Relaxed crystal structures

Ti2N (P42/mnm), relaxed in PBE:
{"group": "P4_2/mnm", "cell": {"a": 4.953, "c": 3.033}, "sites": [["Ti", "4f", 0.2969, 0.2969, 0], ["N", "2a", 0, 0, 0]]}

Ta2N (P-31m), no spin, relaxed in PBE:
{"group": "P-31m", "cell": {"a": 5.316, "c": 4.952}, "sites": [["Ta", "6k", 0.3331, 0, 0.2469], ["N", "1a", 0, 0, 0], ["N", "2d", "1/3", "2/3", 0.5]]}

MnO2 (Pnma), relaxed in PBE:
{"group": "Pbnm", "cell": {"a": 4.602, "b": 9.271, "c": 2.866}, "sites": [["Mn", "4c", -0.0269, 0.8639, 0.25], ["O", "4c", 0.8162, 0.2206, 0.25], ["O", "4c", 0.208, 0.0354, 0.25]]}
